Relaxed structures: Fm-3m Ar(111) on P21/m V2O5(001)

2 cells of Ar(111) on 1 of V2O5(001), with [10-1] along [010]; the film is strained by −1.5% and −3.0% in the plane and +2.1% along its normal. The learned potential PET-MAD placed the film on the substrate, for up to three pairs of terminations. DFT then relaxed up to 6 Å on each side of the interface, with the rest of the substrate held and the rest of the film rigid, and the same atoms of each slab alone.

The slab of P21/m V2O5(001) alone (30 O and 12 V atoms), relaxed in r2SCAN+rVV10:
42
Lattice="3.549 0 0 0 6.2482 0 0 0 34.56" pbc="T T F"
O 2.665 1.88 6.784
O 2.66 5.883 8.166
V 2.663 1.484 8.288
O 0.885 1.509 8.9
O 2.659 3.382 9.03
V 2.659 4.907 9.586
O 0.885 5.21 10.047
O 2.659 0.82 10.528
V 0.884 1.134 10.974
O 0.885 2.663 11.503
O 2.659 4.529 11.675
V 0.884 4.567 12.279
O 0.887 0.152 12.405
O 2.662 1.953 13.776
O 0.887 4.147 13.786
O 2.662 5.948 15.157
V 2.662 1.554 15.301
O 0.887 1.559 15.901
O 2.662 3.425 16.055
V 2.662 4.974 16.587
O 0.887 5.287 17.058
O 2.662 0.85 17.501
V 0.887 1.163 17.972
O 0.887 2.712 18.503
O 2.662 4.577 18.657
V 0.887 4.583 19.258
O 0.887 0.189 19.402
O 2.662 1.99 20.772
O 0.887 4.184 20.783
O 2.662 6.005 22.154
V 2.663 1.607 22.287
O 0.887 1.628 22.886
O 2.662 3.496 23.047
V 2.662 5.033 23.579
O 0.888 5.349 24.047
O 2.662 0.931 24.5
V 0.888 1.237 24.97
O 0.888 2.772 25.515
O 2.663 4.648 25.662
V 0.889 4.663 26.264
O 0.888 0.273 26.396
O 0.889 4.257 27.767

The strained slab of Fm-3m Ar(111) alone (14 Ar atoms), relaxed in r2SCAN+rVV10:
14
Lattice="3.549 0 0 0 6.2482 0 0 0 33.6" pbc="T T F"
Ar 1.04 1.501 6.892
Ar 2.79 4.609 8.031
Ar 2.81 1.56 10.234
Ar 1.037 4.7 11.286
Ar 1.028 0.499 14.291
Ar 2.803 3.624 14.291
Ar 2.803 1.541 17.341
Ar 1.028 4.665 17.341
Ar 1.028 2.582 20.391
Ar 2.803 5.706 20.391
Ar 1.036 0.505 23.572
Ar 2.811 3.629 23.572
Ar 2.804 1.56 26.708
Ar 1.029 4.684 26.708
